Relaxed structures: Fm-3m Ag(100) on P42/n Nb3Si(100)

13 cells of Ag(100) on 2 of Nb3Si(100), with [05-1] along [010]; the film is strained by −0.2% and −1.9% in the plane and +1.5% along its normal. The learned potential PET-MAD placed the film on the substrate, for up to three pairs of terminations. DFT then relaxed up to 6 Å on each side of the interface, with the rest of the substrate held and the rest of the film rigid, and the same atoms of each slab alone.

The interface (Ag78Nb72Si24), relaxed in r2SCAN+rVV10:
174
Lattice="0 10.2065 0 -10.3842 0 0 0 0 40.32" pbc="T T F"
Nb -8.978 5.128 6.955
Nb -3.786 5.128 6.955
Si -6.375 5.225 7.214
Si -1.183 5.225 7.214
Nb -7.689 2.365 7.671
Nb -2.497 2.365 7.671
Nb -10.309 7.729 7.684
Nb -5.117 7.729 7.684
Si -6.549 9.987 8.043
Si -1.357 9.987 8.043
Nb -10.25 3.151 8.265
Nb -5.058 3.151 8.265
Nb -7.719 7.219 8.438
Nb -2.527 7.219 8.438
Nb -9.116 10.125 8.782
Nb -3.924 10.125 8.782
Nb -7.646 4.259 9.462
Nb -2.454 4.259 9.462
Nb -10.281 5.968 9.539
Nb -5.088 5.968 9.539
Si -8.898 2.072 10.118
Si -3.706 2.072 10.118
Nb -6.343 1.455 10.155
Nb -1.151 1.455 10.155
Nb -6.452 8.748 10.447
Nb -1.26 8.748 10.447
Si -9.047 8.114 10.506
Si -3.855 8.114 10.506
Nb -10.22 4.066 11.232
Nb -5.028 4.066 11.232
Nb -7.657 6.013 11.364
Nb -2.465 6.013 11.364
Nb -9.197 0.131 11.805
Nb -4.005 0.131 11.805
Nb -7.713 2.922 12.291
Nb -2.521 2.922 12.291
Si -6.645 0.287 12.45
Si -1.452 0.287 12.45
Nb -10.309 7.043 12.532
Nb -5.117 7.043 12.532
Nb -7.863 8.266 13.274
Nb -2.671 8.266 13.274
Si -6.336 4.817 13.356
Si -1.144 4.817 13.356
Nb -5.267 2.181 13.514
Nb -0.075 2.181 13.514
Nb -8.965 4.937 13.965
Nb -3.773 4.937 13.965
Nb -5.364 9.342 14.465
Nb -0.172 9.342 14.465
Nb -7.961 0.99 14.59
Nb -2.768 0.99 14.59
Si -9.241 7.202 15.168
Si -4.048 7.202 15.168
Nb -6.612 6.593 15.289
Nb -1.42 6.593 15.289
Nb -6.612 3.614 15.62
Nb -1.42 3.614 15.62
Si -9.241 3.005 15.741
Si -4.048 3.005 15.741
Nb -7.97 9.232 16.327
Nb -2.784 9.222 16.321
Nb -5.353 0.856 16.458
Nb -0.173 0.87 16.481
Nb -8.966 5.272 16.943
Nb -3.782 5.266 16.942
Nb -0.059 8.049 17.398
Nb -5.262 8.062 17.398
Si -6.334 5.395 17.541
Si -1.144 5.4 17.537
Nb -2.685 1.929 17.636
Nb -7.85 1.952 17.617
Nb -5.123 3.132 18.396
Nb -10.281 3.175 18.387
Si -1.489 9.904 18.44
Si -6.657 9.95 18.459
Nb -7.719 7.302 18.619
Nb -2.541 7.287 18.619
Nb -9.224 10.094 19.094
Nb -4.027 10.046 19.162
Nb -2.445 4.206 19.494
Nb -7.614 4.255 19.537
Nb -10.219 6.097 19.672
Nb -5.042 6.141 19.668
Nb -1.081 1.462 20.249
Si -8.85 2.093 20.329
Nb -6.313 1.45 20.394
Si -3.687 2.077 20.369
Nb -1.259 8.669 20.65
Nb -6.465 8.753 20.69
Si -9.083 8.212 20.806
Si -3.853 8.162 20.95
Nb -5.013 4.161 21.205
Nb -10.191 4.127 21.268
Nb -2.463 5.93 21.29
Nb -7.827 6.033 21.392
Ag -2.885 0.357 22.198
Ag -2.145 3.073 22.547
Ag -7.498 3.428 22.506
Ag -5.505 6.751 22.677
Ag -9.83 1.81 22.777
Ag -0.018 6.586 22.775
Ag -7.304 0.628 22.946
Ag -4.95 2.15 23.061
Ag -8.163 8.287 23.145
Ag -0.446 9.608 23.148
Ag -5.038 9.344 23.237
Ag -2.55 7.769 23.308
Ag -3.75 4.997 23.603
Ag -9.763 4.11 24.344
Ag -6.084 4.707 24.902
Ag -0.995 1.72 25.03
Ag -7.6 2.409 25.11
Ag -1.641 5.504 25.102
Ag -8.325 6.31 25.052
Ag -9.042 0.043 25.171
Ag -0.275 7.911 25.243
Ag -2.736 9.721 25.159
Ag -3.428 2.981 25.259
Ag -4.339 7.149 25.274
Ag -6.694 8.651 25.349
Ag -5.21 0.828 25.389
Ag -7.95 4.358 27.135
Ag -3.861 5.125 27.146
Ag -9.525 2.054 27.178
Ag -5.554 2.88 27.204
Ag -1.46 3.591 27.184
Ag -10.259 5.904 27.217
Ag -6.311 6.618 27.217
Ag -2.28 7.509 27.19
Ag -0.703 9.905 27.198
Ag -7.16 0.475 27.291
Ag -3.083 1.237 27.313
Ag -8.702 8.264 27.252
Ag -4.69 9.055 27.293
Ag -9.098 0.049 29.287
Ag -5.105 0.834 29.287
Ag -1.111 1.619 29.287
Ag -7.501 2.405 29.287
Ag -3.507 3.19 29.287
Ag -9.897 3.975 29.287
Ag -5.903 4.76 29.287
Ag -1.909 5.545 29.287
Ag -8.3 6.33 29.287
Ag -4.306 7.115 29.287
Ag -0.312 7.9 29.287
Ag -6.702 8.685 29.287
Ag -2.708 9.471 29.287
Ag -7.106 0.439 31.367
Ag -3.112 1.224 31.367
Ag -9.502 2.01 31.367
Ag -5.508 2.795 31.367
Ag -1.514 3.58 31.367
Ag -7.904 4.365 31.367
Ag -3.91 5.15 31.367
Ag -10.301 5.935 31.367
Ag -6.307 6.72 31.367
Ag -2.313 7.505 31.367
Ag -8.703 8.29 31.367
Ag -4.709 9.075 31.367
Ag -0.715 9.861 31.367
Ag -9.102 0.048 33.408
Ag -5.109 0.833 33.408
Ag -1.115 1.618 33.408
Ag -7.505 2.404 33.408
Ag -3.511 3.189 33.408
Ag -9.901 3.974 33.408
Ag -5.907 4.759 33.408
Ag -1.913 5.544 33.408
Ag -8.304 6.329 33.408
Ag -4.31 7.114 33.408
Ag -0.316 7.899 33.408
Ag -6.706 8.684 33.408
Ag -2.712 9.47 33.408

The strained slab of Fm-3m Ag(100) alone (Ag78), relaxed in r2SCAN+rVV10:
78
Lattice="0 10.2065 0 -10.3842 0 0 0 0 24" pbc="T T F"
Ag -7.099 0.454 6.861
Ag -3.105 1.24 6.861
Ag -9.496 2.025 6.861
Ag -5.502 2.81 6.861
Ag -1.508 3.595 6.861
Ag -7.898 4.38 6.861
Ag -3.904 5.165 6.861
Ag -10.295 5.95 6.861
Ag -6.301 6.735 6.861
Ag -2.307 7.52 6.861
Ag -8.697 8.306 6.861
Ag -4.703 9.091 6.861
Ag -0.709 9.876 6.861
Ag -9.096 0.061 8.896
Ag -5.102 0.847 8.896
Ag -1.108 1.632 8.896
Ag -7.499 2.417 8.896
Ag -3.505 3.202 8.896
Ag -9.895 3.987 8.896
Ag -5.901 4.772 8.896
Ag -1.907 5.557 8.896
Ag -8.297 6.342 8.896
Ag -4.303 7.127 8.896
Ag -0.309 7.912 8.896
Ag -6.7 8.698 8.896
Ag -2.706 9.483 8.896
Ag -7.098 0.454 10.957
Ag -3.105 1.239 10.957
Ag -9.495 2.024 10.957
Ag -5.501 2.809 10.957
Ag -1.507 3.594 10.957
Ag -7.897 4.38 10.957
Ag -3.903 5.165 10.957
Ag -10.293 5.95 10.957
Ag -6.3 6.735 10.957
Ag -2.306 7.52 10.957
Ag -8.696 8.305 10.957
Ag -4.702 9.09 10.957
Ag -0.708 9.875 10.957
Ag -9.095 0.061 13.037
Ag -5.101 0.846 13.037
Ag -1.107 1.631 13.037
Ag -7.497 2.417 13.037
Ag -3.503 3.202 13.037
Ag -9.893 3.987 13.037
Ag -5.9 4.772 13.037
Ag -1.906 5.557 13.037
Ag -8.296 6.342 13.037
Ag -4.302 7.127 13.037
Ag -0.308 7.912 13.037
Ag -6.698 8.697 13.037
Ag -2.704 9.483 13.037
Ag -7.102 0.451 15.117
Ag -3.108 1.236 15.117
Ag -9.498 2.022 15.117
Ag -5.504 2.807 15.117
Ag -1.51 3.592 15.117
Ag -7.901 4.377 15.117
Ag -3.907 5.162 15.117
Ag -10.297 5.947 15.117
Ag -6.303 6.732 15.117
Ag -2.309 7.517 15.117
Ag -8.699 8.302 15.117
Ag -4.705 9.088 15.117
Ag -0.711 9.873 15.117
Ag -9.099 0.06 17.158
Ag -5.105 0.845 17.158
Ag -1.111 1.63 17.158
Ag -7.501 2.416 17.158
Ag -3.507 3.201 17.158
Ag -9.898 3.986 17.158
Ag -5.904 4.771 17.158
Ag -1.91 5.556 17.158
Ag -8.3 6.341 17.158
Ag -4.306 7.126 17.158
Ag -0.312 7.911 17.158
Ag -6.702 8.696 17.158
Ag -2.708 9.482 17.158

The interface (Ag78Nb72Si24), relaxed in r2SCAN+rVV10:
174
Lattice="0 10.2065 0 -10.3842 0 0 0 0 40.32" pbc="T T F"
Nb -7.636 2.009 6.824
Nb -2.444 2.009 6.824
Si -6.551 9.774 7.168
Si -1.359 9.774 7.168
Nb -10.3 3.524 7.344
Nb -5.108 3.524 7.344
Nb -7.572 7.163 7.651
Nb -2.38 7.163 7.651
Nb -9.1 9.966 7.871
Nb -3.908 9.966 7.871
Nb -7.609 4.218 8.421
Nb -2.417 4.218 8.421
Nb -10.273 6.196 8.488
Nb -5.081 6.196 8.488
Nb -6.424 1.449 9.13
Nb -1.232 1.449 9.13
Si -9.007 2.075 9.059
Si -3.814 2.075 9.059
Nb -6.392 8.712 9.573
Nb -1.199 8.712 9.573
Si -8.942 8.094 9.668
Si -3.75 8.094 9.668
Nb -10.221 4.125 10.239
Nb -5.029 4.125 10.239
Nb -7.628 5.949 10.369
Nb -2.436 5.949 10.369
Nb -9.171 0.168 10.817
Nb -3.979 0.168 10.817
Nb -7.724 2.913 11.308
Nb -2.532 2.913 11.308
Si -6.626 0.296 11.469
Si -1.434 0.296 11.469
Nb -10.308 7.037 11.581
Nb -5.116 7.037 11.581
Nb -7.863 8.266 12.298
Nb -2.671 8.266 12.298
Si -6.336 4.817 12.38
Si -1.144 4.817 12.38
Nb -5.267 2.181 12.539
Nb -0.075 2.181 12.539
Nb -8.965 4.937 12.989
Nb -3.773 4.937 12.989
Nb -5.364 9.342 13.489
Nb -0.172 9.342 13.489
Nb -7.961 0.99 13.614
Nb -2.768 0.99 13.614
Si -9.241 7.202 14.192
Si -4.048 7.202 14.192
Nb -6.612 6.593 14.313
Nb -1.42 6.593 14.313
Nb -6.612 3.614 14.645
Nb -1.42 3.614 14.645
Si -9.241 3.005 14.765
Si -4.048 3.005 14.765
Nb -7.961 9.217 15.343
Nb -2.768 9.217 15.343
Nb -5.364 0.865 15.468
Nb -0.172 0.865 15.468
Nb -8.965 5.269 15.968
Nb -3.773 5.269 15.968
Nb -5.247 7.994 16.414
Nb -0.064 8.002 16.404
Nb -7.859 1.893 16.622
Nb -2.657 1.91 16.63
Si -6.328 5.427 16.579
Si -1.14 5.426 16.589
Nb -5.102 3.215 17.342
Nb -10.294 3.216 17.363
Si -6.639 9.824 17.469
Si -1.446 9.827 17.495
Nb -7.736 7.276 17.703
Nb -2.535 7.294 17.704
Nb -9.178 10.005 18.102
Nb -3.978 10.03 18.114
Nb -7.637 4.266 18.54
Nb -2.422 4.293 18.591
Nb -10.239 6.082 18.777
Nb -5.037 6.074 18.764
Nb -6.343 1.477 19.179
Nb -1.16 1.501 19.195
Si -8.903 2.12 19.19
Si -3.74 2.164 19.208
Nb -6.464 8.715 19.825
Si -9.002 8.139 19.948
Si -3.803 8.126 19.947
Nb -1.291 8.791 19.936
Nb -10.219 3.935 20.515
Nb -5.156 4.013 20.451
Nb -7.682 5.893 20.549
Nb -2.433 5.934 20.62
Nb -8.959 0.349 20.988
Nb -3.766 0.325 20.96
Nb -7.582 2.866 21.345
Nb -2.532 3.05 21.329
Si -6.343 0.453 21.536
Si -1.203 0.701 21.633
Ag -10.283 6.827 21.737
Ag -5.215 6.822 21.719
Ag -7.757 7.937 22.644
Ag -2.509 7.731 22.906
Ag -5.332 2.505 23.031
Ag -1.09 4.753 23.039
Ag -10.064 2.206 23.147
Ag -8.597 4.804 23.071
Ag -3.887 4.936 23.109
Ag -0.051 9.252 23.086
Ag -5.061 9.171 23.224
Ag -7.671 0.54 23.547
Ag -2.961 1.116 23.499
Ag -6.194 4.801 24.825
Ag -4.616 7.084 25.008
Ag -7.824 2.622 25.194
Ag -8.54 6.448 25.203
Ag -5.341 0.856 25.303
Ag -3.73 3.206 25.282
Ag -2.255 5.613 25.335
Ag -0.588 7.791 25.272
Ag -6.98 8.7 25.3
Ag -2.933 9.34 25.3
Ag -9.453 0.054 25.445
Ag -10.188 4.089 25.362
Ag -1.286 1.7 25.462
Ag -7.349 0.506 27.304
Ag -3.392 1.238 27.332
Ag -5.798 2.866 27.266
Ag -8.133 4.46 27.299
Ag -4.253 5.184 27.272
Ag -6.54 6.728 27.252
Ag -4.978 9.072 27.319
Ag -9.718 2.082 27.389
Ag -1.812 3.649 27.38
Ag -0.177 5.979 27.366
Ag -2.615 7.501 27.366
Ag -8.948 8.299 27.367
Ag -1.009 9.846 27.366
Ag -9.371 0.081 29.398
Ag -5.377 0.866 29.398
Ag -1.383 1.651 29.398
Ag -7.774 2.437 29.398
Ag -3.78 3.222 29.398
Ag -10.17 4.007 29.398
Ag -6.176 4.792 29.398
Ag -2.182 5.577 29.398
Ag -8.572 6.362 29.398
Ag -4.578 7.147 29.398
Ag -0.585 7.932 29.398
Ag -6.975 8.717 29.398
Ag -2.981 9.502 29.398
Ag -7.378 0.471 31.478
Ag -3.384 1.256 31.478
Ag -9.775 2.041 31.478
Ag -5.781 2.826 31.478
Ag -1.787 3.611 31.478
Ag -8.177 4.397 31.478
Ag -4.183 5.182 31.478
Ag -0.189 5.967 31.478
Ag -6.579 6.752 31.478
Ag -2.585 7.537 31.478
Ag -8.976 8.322 31.478
Ag -4.982 9.107 31.478
Ag -0.988 9.892 31.478
Ag -9.375 0.08 33.519
Ag -5.381 0.865 33.519
Ag -1.387 1.65 33.519
Ag -7.778 2.435 33.519
Ag -3.784 3.22 33.519
Ag -10.174 4.005 33.519
Ag -6.18 4.791 33.519
Ag -2.186 5.576 33.519
Ag -8.576 6.361 33.519
Ag -4.582 7.146 33.519
Ag -0.589 7.931 33.519
Ag -6.979 8.716 33.519
Ag -2.985 9.501 33.519

The interface (Ag78Nb72Si24), relaxed in r2SCAN+rVV10:
174
Lattice="0 10.2065 0 -10.3842 0 0 0 0 40.32" pbc="T T F"
Nb -5.397 9.158 6.994
Nb -0.205 9.158 6.994
Nb -7.88 1.026 7.092
Nb -2.688 1.026 7.092
Si -9.013 7.131 7.344
Si -3.821 7.131 7.344
Nb -6.378 6.682 7.542
Nb -1.186 6.682 7.542
Si -9.329 3.021 7.868
Si -4.137 3.021 7.868
Nb -6.716 3.577 8.025
Nb -1.524 3.577 8.025
Nb -7.935 9.243 8.562
Nb -2.743 9.243 8.562
Nb -5.326 0.808 8.685
Nb -0.134 0.808 8.685
Nb -8.963 5.234 9.09
Nb -3.771 5.234 9.09
Nb -5.237 7.991 9.64
Nb -0.045 7.991 9.64
Si -6.326 5.416 9.761
Si -1.134 5.416 9.761
Nb -7.862 1.947 9.858
Nb -2.67 1.947 9.858
Nb -10.318 3.165 10.586
Nb -5.126 3.165 10.586
Si -6.618 9.918 10.699
Si -1.426 9.918 10.699
Nb -7.72 7.284 10.823
Nb -2.528 7.284 10.823
Nb -9.185 10.045 11.299
Nb -3.993 10.045 11.299
Nb -7.622 4.248 11.756
Nb -2.43 4.248 11.756
Nb -10.212 6.093 11.903
Nb -5.02 6.093 11.903
Si -8.932 2.099 12.481
Si -3.74 2.099 12.481
Nb -6.369 1.49 12.601
Nb -1.176 1.49 12.601
Nb -6.369 8.717 12.933
Nb -1.176 8.717 12.933
Si -8.932 8.108 13.054
Si -3.74 8.108 13.054
Nb -10.212 4.114 13.632
Nb -5.02 4.114 13.632
Nb -7.616 5.968 13.757
Nb -2.424 5.968 13.757
Nb -9.208 0.166 14.257
Nb -4.016 0.166 14.257
Nb -7.713 2.922 14.707
Nb -2.521 2.922 14.707
Si -6.645 0.287 14.866
Si -1.452 0.287 14.866
Nb -10.309 7.043 14.948
Nb -5.117 7.043 14.948
Nb -7.863 8.266 15.69
Nb -2.671 8.266 15.69
Si -6.336 4.817 15.772
Si -1.144 4.817 15.772
Nb -5.267 2.181 15.93
Nb -0.075 2.181 15.93
Nb -8.975 4.957 16.411
Nb -3.786 4.965 16.426
Nb -5.354 9.299 16.866
Nb -0.164 9.3 16.851
Nb -7.97 1.021 16.98
Nb -2.78 1.042 16.966
Nb -6.569 6.577 17.732
Nb -1.375 6.556 17.748
Si -9.16 7.198 17.68
Si -3.976 7.193 17.728
Nb -6.644 3.669 18.046
Si -9.255 3.024 18.135
Si -4.076 3.028 18.142
Nb -1.449 3.658 18.073
Nb -2.787 9.355 18.641
Nb -7.906 9.34 18.686
Nb -5.361 0.859 18.789
Nb -0.181 0.864 18.783
Nb -9.027 5.197 19.438
Nb -3.831 5.192 19.467
Nb -0.136 8.031 19.753
Nb -5.29 8.089 19.87
Nb -2.68 2.005 20.043
Nb -7.889 1.984 20.053
Si -6.406 5.441 20.11
Si -1.238 5.36 20.17
Nb -10.369 2.947 20.614
Nb -5.337 2.912 20.552
Nb -2.749 7.53 20.591
Nb -7.924 7.578 20.655
Si -1.567 9.888 20.825
Si -6.659 9.998 20.985
Nb -9.342 10.156 21.15
Nb -4.037 0.186 21.438
Ag -7.672 4.189 22.127
Ag -9.925 5.869 22.19
Ag -4.921 5.251 22.291
Ag -6.369 1.567 22.847
Ag -0.516 8.325 22.829
Ag -1.439 0.958 22.859
Ag -3.664 2.733 22.884
Ag -4.509 8.144 22.908
Ag -2.46 6.141 22.992
Ag -9.177 1.991 23.054
Ag -1.062 3.758 23.134
Ag -6.989 6.827 23.141
Ag -7.99 9.394 23.313
Ag -3.869 0.447 24.629
Ag -0.648 5.968 25.03
Ag -2.35 8.324 24.95
Ag -10.238 9.959 25.02
Ag -5.408 2.809 25.1
Ag -3.053 4.356 25.123
Ag -7.079 4.99 25.078
Ag -4.703 6.542 25.075
Ag -8.748 7.464 25.105
Ag -9.458 3.651 25.165
Ag -6.091 9.016 25.155
Ag -7.771 1.224 25.272
Ag -1.489 2.045 25.28
Ag -1.893 0.011 27.107
Ag -2.651 6.342 27.136
Ag -6.646 7.069 27.137
Ag -0.299 7.919 27.11
Ag -4.211 8.65 27.135
Ag -5.782 0.799 27.161
Ag -9.845 1.605 27.2
Ag -3.473 2.372 27.174
Ag -7.435 3.184 27.198
Ag -1.064 4.007 27.203
Ag -5.041 4.73 27.187
Ag -9.054 5.563 27.17
Ag -8.241 9.415 27.156
Ag -3.85 0.426 29.229
Ag -7.843 1.211 29.229
Ag -1.453 1.996 29.229
Ag -5.447 2.782 29.229
Ag -9.441 3.567 29.229
Ag -3.051 4.352 29.229
Ag -7.045 5.137 29.229
Ag -0.654 5.922 29.229
Ag -4.648 6.707 29.229
Ag -8.642 7.492 29.229
Ag -2.252 8.277 29.229
Ag -6.246 9.062 29.229
Ag -10.24 9.848 29.229
Ag -1.849 0.031 31.309
Ag -5.843 0.816 31.309
Ag -9.836 1.601 31.309
Ag -3.446 2.386 31.309
Ag -7.44 3.171 31.309
Ag -1.05 3.957 31.309
Ag -5.044 4.742 31.309
Ag -9.038 5.527 31.309
Ag -2.647 6.312 31.309
Ag -6.641 7.097 31.309
Ag -0.251 7.882 31.309
Ag -4.245 8.667 31.309
Ag -8.239 9.452 31.309
Ag -3.846 0.425 33.349
Ag -7.839 1.21 33.349
Ag -1.449 1.995 33.349
Ag -5.443 2.78 33.349
Ag -9.437 3.566 33.349
Ag -3.047 4.351 33.349
Ag -7.041 5.136 33.349
Ag -0.65 5.921 33.349
Ag -4.644 6.706 33.349
Ag -8.638 7.491 33.349
Ag -2.248 8.276 33.349
Ag -6.242 9.061 33.349
Ag -10.236 9.847 33.349
